Relaxed structures: AlSb/GaSb on Al0.3125Ga0.6875Sb(001)

Each layer is strained to the substrate's lattice, and an alloy is one quasirandom cell.

A superlattice of the two layers (Al6Ga6Sb12), relaxed in r2SCAN:
24
Lattice="4.3317 0 0 0 4.3317 0 0 0 36.8849" pbc="T T T"
Al 0 0 0.785
Sb 2.166 0 2.334
Al 2.166 2.166 3.883
Sb 0 2.166 5.431
Al 0 0 6.981
Sb 2.166 0 8.53
Al 2.166 2.166 10.08
Sb 0 2.166 11.629
Al 0 0 13.179
Sb 2.166 0 14.73
Al 2.166 2.166 16.28
Sb 0 2.166 17.826
Ga 0 0 19.357
Sb 2.166 0 20.882
Ga 2.166 2.166 22.408
Sb 0 2.166 23.934
Ga 0 0 25.46
Sb 2.166 0 26.983
Ga 2.166 2.166 28.507
Sb 0 2.166 30.03
Ga 0 0 31.552
Sb 2.166 0 33.074
Ga 2.166 2.166 34.596
Sb 0 2.166 36.126
